Relaxed structures from a DFT study of H2 adsorbed on Ru(0001)

They can include metastable forms and reference structures, such as a clean host or a free molecule. Learned potentials proposed many of the starting structures, and made any amorphous part.

A slab (H2Ru64), relaxed in rev-vdW-DF2 with the first 32 atoms held:
66
Lattice="10.8425 0 0 -5.4212 9.3898 0 0 0 22.5" pbc="T T F"
Ru 0 1.565 6
Ru 2.711 1.565 6
Ru 5.421 1.565 6
Ru 8.132 1.565 6
Ru -1.355 3.912 6
Ru 1.355 3.912 6
Ru 4.066 3.912 6
Ru 6.777 3.912 6
Ru -2.711 6.26 6
Ru 0 6.26 6
Ru 2.711 6.26 6
Ru 5.421 6.26 6
Ru -4.066 8.607 6
Ru -1.355 8.607 6
Ru 1.355 8.607 6
Ru 4.066 8.607 6
Ru 1.355 0.783 8.138
Ru 4.066 0.783 8.138
Ru 6.777 0.783 8.138
Ru 9.487 0.783 8.138
Ru 0 3.13 8.138
Ru 2.711 3.13 8.138
Ru 5.421 3.13 8.138
Ru 8.132 3.13 8.138
Ru -1.355 5.477 8.138
Ru 1.355 5.477 8.138
Ru 4.066 5.477 8.138
Ru 6.777 5.477 8.138
Ru -2.711 7.825 8.138
Ru 0 7.825 8.138
Ru 2.711 7.825 8.138
Ru 5.421 7.825 8.138
Ru 0.013 1.563 10.263
Ru 2.719 1.555 10.263
Ru 5.426 1.562 10.265
Ru 8.14 1.558 10.268
Ru -1.347 3.906 10.277
Ru 1.353 3.914 10.252
Ru 4.079 3.91 10.264
Ru 6.782 3.907 10.276
Ru -2.702 6.255 10.27
Ru 0.01 6.256 10.277
Ru 2.719 6.25 10.263
Ru 5.428 6.256 10.274
Ru -4.059 8.604 10.274
Ru -1.348 8.606 10.276
Ru 1.365 8.604 10.268
Ru 4.072 8.604 10.268
Ru 1.347 0.756 12.329
Ru 4.079 0.759 12.33
Ru 6.778 0.782 12.332
Ru 9.496 0.783 12.332
Ru -0.015 3.129 12.329
Ru 5.449 3.131 12.329
Ru 8.138 3.123 12.33
Ru -1.35 5.474 12.333
Ru 1.349 5.491 12.329
Ru 4.085 5.498 12.329
Ru 6.779 5.474 12.334
Ru -2.707 7.824 12.334
Ru 0.009 7.824 12.33
Ru 2.715 7.817 12.332
Ru 5.421 7.826 12.329
Ru 2.725 3.123 12.414
H 3.1 2.881 14.09
H 2.325 3.381 14.083

A slab (H2Ru64), relaxed in rev-vdW-DF2 with the first 32 atoms held:
66
Lattice="10.8425 0 0 -5.4212 9.3898 0 0 0 22.5" pbc="T T F"
Ru 0 1.565 6
Ru 2.711 1.565 6
Ru 5.421 1.565 6
Ru 8.132 1.565 6
Ru -1.355 3.912 6
Ru 1.355 3.912 6
Ru 4.066 3.912 6
Ru 6.777 3.912 6
Ru -2.711 6.26 6
Ru 0 6.26 6
Ru 2.711 6.26 6
Ru 5.421 6.26 6
Ru -4.066 8.607 6
Ru -1.355 8.607 6
Ru 1.355 8.607 6
Ru 4.066 8.607 6
Ru 1.355 0.783 8.138
Ru 4.066 0.783 8.138
Ru 6.777 0.783 8.138
Ru 9.487 0.783 8.138
Ru 0 3.13 8.138
Ru 2.711 3.13 8.138
Ru 5.421 3.13 8.138
Ru 8.132 3.13 8.138
Ru -1.355 5.477 8.138
Ru 1.355 5.477 8.138
Ru 4.066 5.477 8.138
Ru 6.777 5.477 8.138
Ru -2.711 7.825 8.138
Ru 0 7.825 8.138
Ru 2.711 7.825 8.138
Ru 5.421 7.825 8.138
Ru 0.007 1.561 10.269
Ru 2.718 1.561 10.269
Ru 5.428 1.561 10.269
Ru 8.139 1.561 10.269
Ru -1.348 3.908 10.269
Ru 1.362 3.908 10.269
Ru 4.073 3.908 10.269
Ru 6.784 3.908 10.269
Ru -2.704 6.256 10.269
Ru 0.007 6.256 10.269
Ru 2.718 6.256 10.269
Ru 5.428 6.256 10.269
Ru -4.059 8.603 10.269
Ru -1.348 8.603 10.269
Ru 1.362 8.603 10.269
Ru 4.073 8.603 10.269
Ru 1.358 0.781 12.333
Ru 4.069 0.781 12.332
Ru 6.779 0.781 12.332
Ru 9.49 0.781 12.333
Ru 0.003 3.128 12.333
Ru 2.713 3.128 12.333
Ru 5.424 3.128 12.333
Ru 8.135 3.128 12.332
Ru -1.353 5.475 12.332
Ru 1.359 5.476 12.332
Ru 4.069 5.476 12.332
Ru 6.78 5.476 12.332
Ru -2.708 7.823 12.332
Ru 0.003 7.824 12.333
Ru 2.714 7.823 12.333
Ru 5.424 7.823 12.333
H -0.055 7.005 15.681
H -0.049 7.147 16.419
